Relaxed point defects in YZr3N4 (Pm-3m)

Each is one defect in a periodic cell, named by the atoms that it adds and removes. Nearby atoms may have rearranged, and its site needn't be the most stable one. Unless it was free, the lattice is the bulk crystal's, which may come from another functional.

One interstitial He atom (HeN32Y8Zr24), relaxed in r2SCAN with the lattice free:
65
Lattice="9.3317 -0.0002 -0.0001 -0.0002 9.3318 -0.0002 -0.0001 -0.0002 9.3317" pbc="T T T"
Zr 6.991 2.315 0.022
Zr 2.318 6.988 0.022
Zr 4.782 2.251 2.248
Zr 2.253 4.78 2.248
Zr 6.991 0.025 2.313
N 2.261 2.258 2.256
N 7.018 2.339 2.336
Zr 9.293 2.317 2.314
Zr 7.001 4.638 2.309
N 4.737 4.734 2.297
N 9.317 4.653 2.318
Zr 0.028 6.988 2.313
N 2.341 7.016 2.336
Zr 4.64 6.999 2.309
N 6.991 6.989 2.32
Zr 2.319 9.29 2.314
N 4.655 9.314 2.318
N 9.327 9.324 2.321
He 3.472 3.47 3.467
Zr 7.001 2.312 4.635
Zr 2.315 6.999 4.635
Y 4.66 -0.001 4.654
N 4.736 2.3 4.731
N 9.317 2.321 4.65
Y 0.002 4.657 4.654
N 2.303 4.734 4.731
Y 4.673 4.671 4.668
N 6.99 4.659 4.656
N 4.662 6.988 4.656
Zr 7.002 7 4.697
N 9.316 6.99 4.651
N 2.324 9.314 4.65
N 6.992 9.314 4.651
Y 9.321 9.318 4.656
Zr 2.253 2.251 4.777
Zr 2.318 0.025 6.985
Zr 0.028 2.315 6.985
N 2.341 2.339 7.013
Zr 4.64 2.312 6.996
N 6.991 2.323 6.986
Zr 2.315 4.638 6.996
N 4.662 4.659 6.985
Zr 7.002 4.7 6.997
N 9.317 4.653 6.987
N 2.326 6.989 6.986
Zr 4.702 7 6.997
N 6.99 6.988 6.985
Zr 9.269 6.993 6.99
N 4.656 9.314 6.987
Zr 6.996 9.267 6.99
N 9.313 9.311 6.994
Zr 2.319 2.317 9.287
N 4.655 2.321 9.312
N 9.327 2.323 9.322
N 2.324 4.653 9.312
Y 4.659 4.657 9.328
N 6.992 4.653 9.311
Y 9.321 4.658 9.315
N 4.656 6.99 9.311
Zr 6.996 6.993 9.264
N 9.313 6.997 9.308
N 2.326 9.324 9.321
Y 4.661 9.318 9.315
N 6.999 9.311 9.308
Y 9.324 9.322 9.319

One interstitial F atom (FN32Y8Zr24), relaxed in r2SCAN with the lattice free:
65
Lattice="9.3574 0.0026 0.0026 0.0026 9.3574 0.0026 0.0026 0.0026 9.3574" pbc="T T T"
N 4.682 2.316 0.012
Zr 7.007 2.336 0.003
N 2.31 4.689 0.012
Y 4.667 4.673 0.003
Zr 2.329 7.013 0.003
N 2.08 2.087 2.084
N 4.682 0.015 2.313
Zr 7.007 0.006 2.333
Zr 4.795 2.266 2.263
N 6.994 2.323 2.32
Zr 9.304 2.32 2.317
N 0.009 4.689 2.313
Zr 7.02 4.674 2.331
Zr 2.259 4.802 2.263
N 4.855 4.861 2.257
N 2.317 7.001 2.32
Zr 4.667 7.026 2.331
N 7.016 7.022 2.326
Zr 9.357 7.016 2.336
Zr 2.313 9.311 2.317
N 9.321 9.327 2.324
F 3.396 3.402 3.399
N 2.31 0.015 4.686
Y 4.667 0.006 4.67
N 0.009 2.316 4.686
Zr 7.02 2.334 4.671
Y 4.661 4.667 4.664
N 7 4.692 4.69
Y 9.356 4.676 4.673
Zr 2.328 7.026 4.671
N 4.686 7.006 4.69
Zr 7.008 7.014 4.736
N 9.335 7.016 4.68
N 7.01 9.342 4.68
Y 9.34 9.347 4.669
Zr 2.259 2.266 4.799
N 4.855 2.26 4.859
N 2.254 4.861 4.859
Zr 2.329 0.006 7.01
N 2.317 2.323 6.998
Zr 4.667 2.334 7.023
N 7.016 2.329 7.019
Zr 9.357 2.339 7.013
Zr 2.328 4.674 7.023
N 4.686 4.692 7.003
Zr 7.008 4.739 7.011
N 9.335 4.683 7.013
N 2.322 7.022 7.019
Zr 4.733 7.014 7.011
N 7.005 7.011 7.008
Zr 9.279 7.022 7.019
N 4.676 9.342 7.013
Zr 7.015 9.286 7.019
N 9.347 9.354 7.015
Zr 2.313 2.32 9.308
N 9.321 2.327 9.324
N 7.01 4.683 9.339
Y 9.34 4.672 9.344
N 4.676 7.016 9.339
Zr 7.015 7.022 9.283
N 2.32 9.327 9.324
Y 4.665 9.347 9.344
Y 9.342 9.349 9.346
N 9.347 7.018 9.351
N 7.012 9.354 9.351

One interstitial H atom (HN32Y8Zr24), relaxed in r2SCAN with the lattice free:
65
Lattice="9.3235 0.0053 0.0053 0.0054 9.3235 0.0054 0.0054 0.0054 9.3235" pbc="T T T"
N 4.633 2.329 0.014
N 2.318 4.644 0.014
Zr 6.988 6.999 0.042
N 2.196 2.207 2.205
Zr 2.314 0.002 2.322
N 4.633 0.017 2.326
N 9.315 0.008 2.325
Zr 4.61 2.338 2.335
N 6.96 2.339 2.336
Zr 9.315 2.331 2.328
N 0.006 4.644 2.326
Zr 2.327 4.621 2.335
Zr 6.985 4.719 2.325
N 4.741 4.752 2.293
N 2.328 6.971 2.336
Zr 4.708 6.996 2.325
N 6.981 6.992 2.329
Zr 9.267 6.996 2.334
Zr 6.985 9.278 2.334
H 3.412 3.423 3.42
N 2.318 0.017 4.641
N 0.006 2.329 4.641
Zr 2.327 2.338 4.618
Zr 6.991 7.002 4.624
N 4.741 2.296 4.749
Zr 6.985 2.328 4.716
Y 4.643 4.654 4.651
N 6.973 4.67 4.667
Y 9.313 4.668 4.665
N 2.285 4.752 4.749
Zr 2.317 6.996 4.716
N 4.659 6.984 4.667
N 9.315 6.998 4.672
Y 4.657 9.324 4.665
N 6.987 9.326 4.672
Y 9.317 9.328 4.666
Zr 6.988 0.045 6.996
N 2.328 2.339 6.968
Zr 4.708 2.328 6.993
N 6.981 2.332 6.989
Zr 9.267 2.337 6.993
Zr 6.991 4.627 6.999
Zr 2.317 4.719 6.993
N 4.659 4.67 6.981
N 9.315 4.675 6.995
Zr 0.034 6.999 6.996
N 2.32 6.992 6.989
Zr 4.616 7.002 6.999
N 6.991 7.002 6.999
Zr 2.326 9.278 6.993
N 4.664 9.326 6.995
N 9.316 9.327 6.998
N 2.317 0.008 9.323
Zr 2.32 2.331 9.323
Zr 6.985 2.337 9.275
N 9.32 2.333 9.328
Y 4.657 4.668 9.321
N 6.987 4.675 9.323
Y 9.317 4.669 9.325
Zr 2.326 6.996 9.275
N 4.664 6.998 9.323
N 9.316 7.001 9.324
Y 4.658 9.328 9.325
N 6.99 9.327 9.324
Y 9.315 9.326 9.323

One interstitial Al atom (AlN32Y8Zr24), relaxed in r2SCAN with the lattice free:
65
Lattice="9.4126 -0.0054 0.0054 -0.0054 9.4126 0.0054 0.0054 0.0054 9.4126" pbc="T T T"
N 9.187 9.181 2.233
N 7.12 2.346 2.335
Al 2.42 2.413 2.268
Zr 4.926 2.398 2.283
Zr 9.267 2.41 2.271
Zr 7.047 4.724 2.338
N 4.804 4.797 2.313
N 9.32 4.765 2.319
Zr 2.405 4.919 2.283
Zr 4.731 7.04 2.338
N 7.056 7.049 2.313
Zr 9.402 7.039 2.326
N 2.353 7.114 2.335
Zr 2.417 9.26 2.271
N 4.772 9.313 2.319
Zr 7.046 9.395 2.326
N 1.387 1.38 3.301
Y 0.088 0.081 4.6
Y 4.716 0.011 4.67
Zr 7.051 2.361 4.698
Y 0.018 4.709 4.67
Y 4.712 4.705 4.663
N 7.067 4.738 4.703
Zr 2.368 7.044 4.698
N 0 7.082 4.687
N 4.745 7.06 4.703
N 7.084 9.406 4.693
Zr 2.422 2.415 4.833
N 4.777 2.367 4.78
N 2.374 4.771 4.78
Zr 7.081 7.075 4.762
N 9.193 2.453 4.913
N 2.46 9.186 4.913
N 2.358 2.352 6.98
N 7.062 2.373 7.044
N 4.738 4.732 7.028
N 9.402 4.738 7.039
Zr 7.075 4.796 7.031
N 2.38 7.055 7.044
Zr 4.803 7.068 7.031
N 7.072 7.065 7.034
Zr 9.344 7.075 7.024
Zr 7.081 9.337 7.024
N 0 9.412 7.017
N 4.745 9.395 7.039
Zr 4.737 2.349 7.054
Zr 9.407 2.361 7.055
Zr 2.356 4.73 7.054
Zr 2.368 9.401 7.055
Zr 2.41 2.404 9.175
N 4.809 2.374 9.296
N 9.326 2.367 9.328
N 2.381 4.802 9.296
Zr 7.075 7.068 9.303
N 2.374 9.319 9.328
Y 0.023 0.017 9.385
Y 4.718 0.023 9.388
Zr 7.052 2.349 9.369
Y 0.03 4.711 9.388
Y 4.714 4.707 9.392
N 7.078 4.732 9.367
Zr 2.356 7.045 9.369
N 4.738 7.071 9.367
N 9.402 7.06 9.361
N 7.067 9.395 9.361

One interstitial C atom (CN32Y8Zr24), relaxed in r2SCAN with the lattice free:
65
Lattice="9.3553 -0.0167 -0.0167 -0.0167 9.3553 -0.0167 -0.0167 -0.0167 9.3553" pbc="T T T"
Zr 4.752 2.216 2.213
Zr 2.219 4.75 2.213
N 4.819 4.817 2.206
C 2.302 2.299 2.296
N 6.98 2.29 2.287
Zr 9.292 2.258 2.255
Zr 6.989 4.634 2.272
N 9.299 4.674 2.268
N 2.293 6.978 2.287
Zr 4.637 6.986 2.272
N 6.977 6.975 2.265
Zr 9.314 7 2.283
Zr 2.261 9.29 2.255
N 4.677 9.296 2.268
Zr 7.003 9.311 2.283
N 9.292 9.289 2.27
N 3.121 3.119 3.116
Y 4.535 4.532 4.53
Zr 6.989 2.275 4.631
N 6.935 4.621 4.618
Y 9.304 4.625 4.622
N 4.623 6.933 4.618
Zr 2.278 6.986 4.631
N 9.287 6.96 4.62
Y 4.628 9.302 4.622
N 6.963 9.285 4.62
Y 9.292 9.289 4.62
Zr 2.219 2.216 4.747
N 9.299 2.271 4.671
Zr 6.951 6.949 4.676
N 2.274 9.296 4.671
N 4.819 2.209 4.814
N 2.212 4.817 4.814
N 4.623 4.621 6.93
Zr 6.951 4.679 6.946
Zr 4.682 6.949 6.946
N 6.954 6.951 6.948
N 2.293 2.29 6.975
Zr 4.637 2.275 6.983
N 6.977 2.268 6.972
Zr 9.314 2.286 6.997
Zr 2.278 4.634 6.983
N 9.287 4.623 6.957
N 2.27 6.975 6.972
Zr 9.226 6.955 6.952
Zr 6.957 9.224 6.952
Zr 2.288 9.311 6.997
N 4.625 9.285 6.957
N 9.297 9.294 6.954
Zr 6.957 6.955 9.221
Zr 2.261 2.258 9.287
N 4.677 2.271 9.293
Zr 7.003 2.286 9.308
N 9.292 2.273 9.286
Y 4.628 4.625 9.299
N 6.963 4.623 9.282
Y 9.292 4.623 9.286
N 2.274 4.674 9.293
Zr 2.288 7 9.308
N 4.625 6.96 9.282
N 9.297 6.957 9.292
N 2.275 9.289 9.286
Y 4.626 9.289 9.286
N 6.959 9.294 9.292
Y 9.292 9.289 9.286

One interstitial B atom (BN32Y8Zr24), relaxed in r2SCAN with the lattice free:
65
Lattice="9.3607 0.0266 -0.0357 0.0266 9.3607 0.0357 -0.0356 0.0356 9.3809" pbc="T T T"
N 0.04 2.313 0.032
Zr 7.045 2.37 0.009
N 2.394 4.668 0.032
Zr 2.364 7.024 0.044
Y 0.016 0.002 0.087
N 2.37 0.021 0.068
Zr 2.365 2.343 0.104
N 4.686 2.337 0.068
Y 4.705 4.691 0.087
N 4.752 7.022 0.139
N 7.072 9.343 0.139
Y 4.744 9.351 0.11
Zr 7.203 6.891 0.274
N 8.426 5.669 1.629
B 9.325 4.77 2.333
N 4.672 0.035 2.43
Zr 2.353 0.094 2.425
Zr 7.026 0.069 2.414
N 6.972 2.34 2.416
N 2.349 2.358 2.424
Zr 4.614 2.355 2.425
Zr 4.665 7.042 2.449
N 0.003 0.025 2.452
Zr 0.054 2.345 2.451
Zr 6.913 4.586 2.513
Zr 2.362 4.654 2.451
N 4.683 4.704 2.452
N 2.394 7.096 2.452
Zr 0.148 7.155 2.549
N 6.833 7.261 2.614
Zr 2.319 2.389 4.736
Y 0.002 0.048 4.803
N 2.34 0.038 4.768
Y 4.665 0.042 4.783
N 0.004 2.363 4.808
N 4.669 2.367 4.768
Zr 7.023 2.362 4.831
Y 0.002 4.705 4.827
N 2.345 4.703 4.808
Y 4.66 4.706 4.803
N 6.99 4.743 4.776
N 4.704 7.059 4.804
Zr 7.009 7.086 4.773
N 9.351 7.104 4.776
N 7.036 9.391 4.804
Zr 2.372 7.045 4.866
Zr 6.997 0.058 7.119
N 2.337 2.37 7.124
Zr 4.71 2.351 7.113
N 7.006 2.367 7.123
Zr 9.316 2.368 7.069
N 0.014 4.694 7.105
N 4.682 4.704 7.131
Zr 7.001 4.676 7.087
Zr 2.366 4.752 7.105
Zr 0.058 7.067 7.123
Zr 2.383 9.358 7.148
N 2.367 7.063 7.159
Zr 4.676 7.071 7.154
N 7.041 7.054 7.18
N 0.03 9.386 7.167
N 4.705 9.39 7.157
N 6.943 4.592 9.283
N 0.142 7.125 9.318
Y 0.031 4.677 9.362
